Relaxed crystal structures

Ba3In2O5Cl2 (I4/mmm), relaxed in r2SCANh:
{"group": "I4/mmm", "cell": {"a": 4.243, "c": 25.084}, "sites": [["Ba", "2a", 0, 0, 0], ["Ba", "4e", 0, 0, 0.1603], ["In", "4e", 0, 0, 0.4178], ["O", "2b", 0, 0, 0.5], ["O", "8g", 0, 0.5, 0.0931], ["Cl", "4e", 0, 0, 0.2952]]}

Ba3InO4Cl (P-43m), relaxed in r2SCANh:
{"group": "P-43m", "cell": {"a": 5.869}, "sites": [["Ba", "3d", 0.5, 0, 0], ["In", "1b", 0.5, 0.5, 0.5], ["O", "4e", 0.2938, 0.2938, 0.2938], ["Cl", "1a", 0, 0, 0]]}

BaInO2Cl (P-6m2), relaxed in r2SCANh:
{"group": "P-6m2", "cell": {"a": 4.489, "c": 6.595}, "sites": [["Ba", "1a", 0, 0, 0], ["In", "1d", "1/3", "2/3", 0.5], ["O", "2h", "1/3", "2/3", 0.2037], ["Cl", "1b", 0, 0, 0.5]]}

BaInI2Cl (P-6m2), relaxed in r2SCANh:
{"group": "P-6m2", "cell": {"a": 5.15, "c": 8.978}, "sites": [["Ba", "1a", 0, 0, 0], ["Cl", "1e", "2/3", "1/3", 0], ["I", "2h", "1/3", "2/3", 0.2705], ["In", "1f", "2/3", "1/3", 0.5]]}

LiBaIn2Cl5 (P-42m), relaxed in r2SCANh:
{"group": "P-42m", "cell": {"a": 6.839, "c": 6.382}, "sites": [["Ba", "1c", 0, 0, 0.5], ["In", "2e", 0.5, 0, 0], ["Li", "1b", 0.5, 0.5, 0.5], ["Cl", "4n", 0.2919, 0.2919, 0.3177], ["Cl", "1a", 0, 0, 0]]}

KBa2InO4 (I-42m), relaxed in r2SCANh:
{"group": "I-42m", "cell": {"a": 6.551, "c": 6.695}, "sites": [["In", "2a", 0, 0, 0], ["K", "2b", 0, 0, 0.5], ["Ba", "4c", 0, 0.5, 0], ["O", "8i", 0.1871, 0.1871, 0.1732]]}
